Relaxed structures: TiCoAs

Films of TiCoAs with (010) faces were cut to different thicknesses. Each has the bulk's composition, and bare surfaces. The in-plane lattice was held at the bulk's, and all atoms relaxed.

TiCoAs (Pnma), relaxed in r2SCAN+rVV10:
{"group": "Pnma", "cell": {"a": 6.18, "b": 3.669, "c": 6.974}, "sites": [["As", "4c", 0.2386, 0.75, 0.62], ["Co", "4c", 0.1365, 0.25, 0.4378], ["Ti", "4c", 0.0244, 0.25, 0.8156]]}

The (010) surface of TiCoAs (Pnma), 3.7 Å film, relaxed in r2SCAN:
12
Lattice="6.9913 0 0 0 6.1994 0 0 0 14.8304" pbc="T T F"
As 4.258 1.403 6.096
As 6.229 4.503 6.096
Co 6.491 2.108 6.79
Co 3.996 5.208 6.79
Ti 2.178 2.887 6.905
Ti 1.318 5.987 6.905
Ti 5.673 0.213 7.926
Ti 4.814 3.312 7.926
Co 2.996 0.992 8.041
Co 0.5 4.092 8.041
As 0.762 1.697 8.734
As 2.734 4.796 8.734

The (010) surface of TiCoAs (Pnma), 3.7 Å film, relaxed in PBEsol:
12
Lattice="6.9668 0 0 0 6.1469 0 0 0 14.8304" pbc="T T F"
As 4.281 1.386 6.101
As 6.169 4.46 6.101
Co 6.483 2.089 6.803
Co 3.968 5.163 6.803
Ti 2.193 2.872 6.886
Ti 1.291 5.946 6.886
Ti 5.676 0.201 7.945
Ti 4.774 3.275 7.945
Co 2.999 0.984 8.027
Co 0.484 4.057 8.027
As 0.797 1.687 8.73
As 2.686 4.761 8.73

The (010) surface of TiCoAs (Pnma), 3.7 Å film, relaxed in r2SCAN+rVV10:
12
Lattice="6.9738 0 0 0 6.1803 0 0 0 14.8304" pbc="T T F"
As 4.248 1.392 6.095
As 6.213 4.482 6.095
Co 6.482 2.096 6.786
Co 3.979 5.186 6.786
Ti 2.17 2.884 6.898
Ti 1.317 5.974 6.898
Ti 5.657 0.206 7.932
Ti 4.804 3.296 7.932
Co 2.995 0.994 8.045
Co 0.492 4.084 8.045
As 0.761 1.699 8.735
As 2.726 4.789 8.735

The (010) surface of TiCoAs (Pnma), 5.5 Å film, relaxed in r2SCAN:
18
Lattice="6.9913 0 0 0 6.1994 0 0 0 16.6608" pbc="T T F"
As 4.237 1.504 6.29
As 6.25 4.603 6.29
Co 6.504 2.309 6.594
Co 3.983 5.408 6.594
Ti 2.081 2.917 6.668
Ti 1.415 6.017 6.668
Ti 5.542 0.046 8.33
Co 2.991 0.906 8.33
As 0.658 1.556 8.33
Ti 4.944 3.145 8.33
Co 0.504 4.006 8.33
As 2.838 4.656 8.33
Ti 2.081 2.917 9.993
Ti 1.415 6.017 9.993
Co 6.504 2.309 10.067
Co 3.983 5.408 10.067
As 4.237 1.504 10.371
As 6.25 4.603 10.371

The (010) surface of TiCoAs (Pnma), 5.5 Å film, relaxed in PBEsol:
18
Lattice="6.9668 0 0 0 6.1469 0 0 0 16.6608" pbc="T T F"
As 4.292 1.485 6.312
As 6.158 4.558 6.312
Co 6.526 2.279 6.596
Co 3.924 5.353 6.596
Ti 2.146 2.867 6.678
Ti 1.338 5.941 6.678
Ti 5.556 0.078 8.33
Co 3.01 0.928 8.33
As 0.708 1.564 8.33
Ti 4.895 3.151 8.33
Co 0.474 4.001 8.33
As 2.775 4.637 8.33
Ti 2.146 2.867 9.983
Ti 1.338 5.941 9.983
Co 6.526 2.279 10.065
Co 3.924 5.353 10.065
As 4.292 1.485 10.349
As 6.158 4.558 10.349

The (010) surface of TiCoAs (Pnma), 5.5 Å film, relaxed in r2SCAN+rVV10:
18
Lattice="6.9738 0 0 0 6.1803 0 0 0 16.6608" pbc="T T F"
As 4.187 1.498 6.285
As 6.274 4.588 6.285
Co 6.457 2.286 6.604
Ti 2.029 2.933 6.642
Co 4.004 5.376 6.604
Ti 1.458 6.024 6.642
Ti 5.534 0.047 8.33
Co 2.998 0.891 8.33
As 0.667 1.546 8.33
Ti 4.927 3.137 8.33
Co 0.489 3.981 8.33
As 2.82 4.636 8.33
Ti 2.029 2.933 10.019
Ti 1.458 6.024 10.019
Co 6.457 2.286 10.056
Co 4.004 5.376 10.056
As 4.187 1.498 10.376
As 6.274 4.588 10.376

The (010) surface of TiCoAs (Pnma), 7.3 Å film, relaxed in r2SCAN:
24
Lattice="6.9913 0 0 0 6.1994 0 0 0 18.4913" pbc="T T F"
As 4.337 1.43 6.14
As 6.15 4.53 6.14
Co 6.511 2.207 6.711
Co 3.976 5.307 6.711
Ti 2.245 2.839 6.772
Ti 1.251 5.938 6.772
Ti 5.657 0.144 8.107
Co 3.015 0.983 8.133
Ti 4.83 3.244 8.107
Co 0.48 4.082 8.133
As 0.779 1.629 8.482
As 2.717 4.729 8.482
As 4.274 1.471 10.009
As 6.213 4.57 10.009
Co 6.511 2.117 10.358
Ti 2.162 2.956 10.385
Co 3.976 5.217 10.358
Ti 1.334 6.055 10.385
Ti 5.741 0.261 11.719
Ti 4.746 3.361 11.719
Co 3.016 0.893 11.78
Co 0.48 3.992 11.78
As 0.841 1.67 12.351
As 2.655 4.769 12.351

The (010) surface of TiCoAs (Pnma), 7.3 Å film, relaxed in PBEsol:
24
Lattice="6.9668 0 0 0 6.1469 0 0 0 18.4913" pbc="T T F"
As 4.348 1.423 6.173
As 6.102 4.496 6.173
Co 6.51 2.196 6.711
Co 3.94 5.269 6.711
Ti 2.246 2.813 6.776
Ti 1.238 5.886 6.776
Ti 5.644 0.141 8.14
Ti 4.807 3.215 8.14
Co 3.016 0.967 8.158
Co 0.467 4.04 8.158
As 0.788 1.612 8.479
As 2.695 4.686 8.479
As 4.272 1.461 10.012
As 6.179 4.535 10.012
Co 6.5 2.107 10.334
Co 3.951 5.18 10.334
Ti 2.16 2.932 10.351
Ti 1.323 6.006 10.351
Ti 5.729 0.261 11.716
Ti 4.721 3.334 11.716
Co 3.027 0.877 11.781
Co 0.457 3.951 11.781
As 0.865 1.651 12.319
As 2.619 4.724 12.319

The (010) surface of TiCoAs (Pnma), 7.3 Å film, relaxed in r2SCAN+rVV10:
24
Lattice="6.9738 0 0 0 6.1803 0 0 0 18.4913" pbc="T T F"
As 4.324 1.425 6.154
As 6.137 4.515 6.154
Co 6.505 2.193 6.711
Co 3.956 5.284 6.711
Ti 2.228 2.84 6.761
Ti 1.258 5.93 6.761
Ti 5.649 0.145 8.114
Co 3.011 0.975 8.142
Ti 4.811 3.235 8.114
Co 0.476 4.065 8.142
As 0.784 1.626 8.484
As 2.702 4.716 8.484
As 4.271 1.464 10.007
As 6.189 4.554 10.007
Co 6.497 2.115 10.349
Co 3.963 5.205 10.349
Ti 2.163 2.945 10.378
Ti 1.324 6.036 10.378
Ti 5.715 0.25 11.73
Ti 4.745 3.34 11.73
Co 3.018 0.897 11.78
Co 0.469 3.987 11.78
As 0.837 1.665 12.337
As 2.65 4.755 12.337
